Relaxed structures: Pnma Ca2Si(001) on P21/c TaON(100)

2 cells of Ca2Si(001) on 3 of TaON(100), with [010] along [010]; the film is strained by +4.6% and +2.2% in the plane and −2.2% along its normal. The learned potential PET-MAD placed the film on the substrate, for up to three pairs of terminations. DFT then relaxed up to 6 Å on each side of the interface, with the rest of the substrate held and the rest of the film rigid, and the same atoms of each slab alone.

The interface (40 Ca, 48 N, 48 O, 20 Si and 48 Ta atoms), relaxed in r2SCAN+rVV10:
204
Lattice="5.0313 0 0 0 15.5217 0 0 0 53.76" pbc="T T F"
O 1.169 0.209 6.669
O 1.349 2.797 6.669
O 1.169 5.383 6.669
O 1.349 7.971 6.669
O 1.169 10.557 6.669
O 1.349 13.145 6.669
Ta 2.157 1.401 7.811
Ta 0.357 3.987 7.814
Ta 2.157 6.575 7.811
Ta 0.357 9.161 7.814
Ta 2.157 11.749 7.811
Ta 0.357 14.335 7.814
N 3.767 0.172 8.402
N 3.779 2.757 8.404
N 3.767 5.346 8.402
N 3.779 7.931 8.404
N 3.767 10.519 8.402
N 3.779 13.105 8.404
N 1.295 0.059 9.156
N 1.22 2.645 9.157
N 1.295 5.233 9.156
N 1.22 7.819 9.157
N 1.295 10.406 9.156
N 1.22 12.993 9.157
Ta 4.754 1.399 9.771
Ta 2.793 3.986 9.769
Ta 4.754 6.573 9.771
Ta 2.793 9.16 9.769
Ta 4.754 11.747 9.771
Ta 2.793 14.334 9.769
O 3.395 2.288 10.897
O 4.152 4.876 10.896
O 3.395 7.462 10.897
O 4.152 10.049 10.896
O 3.395 12.636 10.897
O 4.152 15.223 10.896
O 0.858 1.373 11.55
O 1.659 3.96 11.548
O 0.858 6.547 11.55
O 1.659 9.134 11.548
O 0.858 11.721 11.55
O 1.659 14.308 11.548
Ta 2.291 2.242 12.653
Ta 0.225 4.829 12.653
Ta 2.291 7.416 12.653
Ta 0.225 10.003 12.653
Ta 2.291 12.59 12.653
Ta 0.225 15.177 12.653
N 3.742 0.995 13.384
N 3.805 3.582 13.384
N 3.742 6.169 13.384
N 3.805 8.756 13.384
N 3.742 11.343 13.384
N 3.805 13.93 13.384
N 1.29 0.886 13.944
N 1.226 3.473 13.944
N 1.29 6.06 13.944
N 1.226 8.647 13.944
N 1.29 11.234 13.944
N 1.226 13.821 13.944
Ta 4.807 2.226 14.675
Ta 2.74 4.813 14.675
Ta 4.807 7.4 14.675
Ta 2.74 9.987 14.675
Ta 4.807 12.574 14.675
Ta 2.74 15.161 14.675
O 4.168 0.496 15.799
O 3.379 3.083 15.799
O 4.168 5.67 15.799
O 3.379 8.257 15.799
O 4.168 10.844 15.799
O 3.379 13.431 15.799
O 0.864 2.208 16.417
O 1.652 4.795 16.417
O 0.864 7.382 16.417
O 1.652 9.969 16.417
O 0.864 12.556 16.417
O 1.652 15.143 16.417
Ta 0.225 0.478 17.541
Ta 2.291 3.065 17.541
Ta 0.225 5.652 17.541
Ta 2.291 8.239 17.541
Ta 0.225 10.826 17.541
Ta 2.291 13.413 17.541
N 3.742 1.818 18.272
N 3.805 4.405 18.272
N 3.742 6.992 18.272
N 3.805 9.579 18.272
N 3.742 12.166 18.272
N 3.805 14.753 18.272
N 1.29 1.709 18.832
N 1.226 4.296 18.832
N 1.29 6.883 18.832
N 1.226 9.47 18.832
N 1.29 12.057 18.832
N 1.226 14.644 18.832
Ta 2.74 0.463 19.563
Ta 4.807 3.049 19.563
Ta 2.74 5.636 19.563
Ta 4.807 8.223 19.563
Ta 2.74 10.81 19.563
Ta 4.807 13.397 19.563
O 4.185 1.326 20.68
O 3.38 3.916 20.673
O 4.171 6.512 20.672
O 3.362 9.087 20.68
O 4.167 11.677 20.673
O 3.376 14.273 20.671
O 1.639 0.427 21.334
O 0.908 3.004 21.325
O 1.607 5.593 21.303
O 0.877 8.188 21.333
O 1.608 10.765 21.325
O 0.908 13.354 21.303
Ta 2.267 3.936 22.428
Ta 0.241 6.557 22.438
Ta 0.249 11.696 22.427
Ta 2.275 14.318 22.438
Ta 0.298 1.364 22.48
Ta 2.217 9.125 22.48
N 3.768 2.647 23.006
N 3.79 5.259 22.979
N 3.78 10.408 23.007
N 3.757 13.02 22.979
N 3.853 0.058 23.066
N 3.694 7.818 23.066
N 1.239 5.227 23.816
N 1.277 12.988 23.816
N 1.299 2.647 23.933
N 1.216 10.408 23.933
N 1.327 0.071 23.952
N 1.188 7.832 23.952
Ta 4.718 3.974 24.3
Ta 2.755 6.474 24.324
Ta 2.83 11.735 24.3
Ta 4.792 14.235 24.324
Ta 2.899 1.368 24.372
Ta 4.648 9.129 24.372
O 3.733 5.236 25.543
O 3.814 12.997 25.543
O 4.007 0.045 25.722
O 3.916 2.665 25.654
O 3.54 7.806 25.722
O 3.63 10.426 25.654
Ca 0.614 1.503 26.677
Ca 1.902 9.264 26.677
Ca 3.575 4.115 27.429
Si 4.213 7.633 27.367
Ca 3.973 11.876 27.429
Si 3.336 15.393 27.368
Ca 1.383 6.487 28.874
Ca 1.134 14.248 28.875
Si 1.062 3.504 29.092
Si 1.455 11.265 29.092
Ca 3.684 1.453 29.816
Ca 3.864 9.213 29.816
Ca 3.868 5.159 31.037
Ca 3.682 12.92 31.037
Si 1.259 7.302 31.747
Si 1.259 15.063 31.747
Ca 1.258 2.62 31.902
Ca 1.258 10.38 31.902
Ca 3.776 0.235 33.282
Ca 3.776 7.995 33.282
Si 3.774 3.318 33.439
Si 3.774 11.079 33.439
Ca 1.261 5.442 34.157
Ca 1.261 13.203 34.157
Ca 1.265 1.558 35.426
Ca 1.265 9.319 35.426
Si 3.778 7.2 36.146
Si 3.778 14.961 36.146
Ca 3.778 4.12 36.301
Ca 3.778 11.881 36.301
Ca 1.261 6.504 37.686
Ca 1.261 14.265 37.686
Si 1.263 3.421 37.838
Si 1.263 11.182 37.838
Ca 3.776 1.298 38.562
Ca 3.776 9.059 38.562
Ca 3.772 5.18 39.825
Ca 3.772 12.941 39.825
Si 1.259 7.302 40.547
Si 1.259 15.063 40.547
Ca 1.258 2.62 40.703
Ca 1.258 10.38 40.703
Ca 3.776 0.235 42.083
Ca 3.776 7.995 42.083
Si 3.774 3.318 42.239
Si 3.774 11.079 42.239
Ca 1.267 5.392 42.933
Ca 1.267 13.153 42.933
Ca 1.265 1.533 44.206
Ca 1.265 9.294 44.206
Si 3.77 7.261 45.025
Si 3.77 15.022 45.025
Ca 3.778 4.263 45.062
Ca 3.778 12.023 45.062
Si 1.258 3.37 46.481
Si 1.258 11.13 46.481
Ca 1.255 6.323 46.555
Ca 1.255 14.084 46.555
Ca 3.774 1.741 47.089
Ca 3.774 9.501 47.089

The strained slab of Pnma Ca2Si(001) alone (40 Ca and 20 Si atoms), relaxed in r2SCAN+rVV10:
60
Lattice="5.0313 0 0 0 15.5217 0 0 0 33.6" pbc="T T F"
Ca 1.26 1.193 6.681
Ca 1.261 8.953 6.681
Ca 3.775 4.369 7.219
Ca 3.775 12.131 7.219
Si 3.777 7.348 7.317
Si 3.777 15.11 7.317
Ca 1.262 6.447 8.722
Ca 1.262 14.208 8.722
Si 1.259 3.437 8.752
Si 1.258 11.197 8.752
Ca 3.777 1.42 9.584
Ca 3.779 9.181 9.583
Ca 3.781 5.311 10.857
Ca 3.781 13.072 10.857
Si 1.264 7.384 11.553
Si 1.264 15.145 11.553
Ca 1.263 2.701 11.708
Ca 1.263 10.462 11.708
Ca 3.78 0.316 13.089
Ca 3.78 8.077 13.089
Si 3.779 3.4 13.245
Si 3.779 11.161 13.245
Ca 1.266 5.523 13.963
Ca 1.266 13.284 13.963
Ca 1.269 1.64 15.232
Ca 1.269 9.401 15.232
Si 3.783 7.282 15.953
Si 3.783 15.043 15.953
Ca 3.783 4.202 16.107
Ca 3.783 11.963 16.107
Ca 1.266 6.585 17.492
Ca 1.266 14.346 17.492
Si 1.268 3.503 17.644
Si 1.268 11.263 17.644
Ca 3.781 1.38 18.368
Ca 3.781 9.141 18.368
Ca 3.776 5.262 19.632
Ca 3.776 13.023 19.632
Si 1.264 7.384 20.354
Si 1.264 15.145 20.354
Ca 1.263 2.701 20.509
Ca 1.263 10.462 20.509
Ca 3.78 0.316 21.889
Ca 3.78 8.077 21.889
Si 3.779 3.4 22.046
Si 3.779 11.161 22.046
Ca 1.272 5.474 22.74
Ca 1.272 13.235 22.74
Ca 1.27 1.615 24.012
Ca 1.27 9.375 24.012
Si 3.775 7.343 24.831
Si 3.775 15.104 24.831
Ca 3.783 4.344 24.868
Ca 3.783 12.105 24.868
Si 1.263 3.451 26.287
Si 1.263 11.212 26.287
Ca 1.26 6.404 26.362
Ca 1.26 14.165 26.362
Ca 3.778 1.822 26.895
Ca 3.778 9.583 26.895
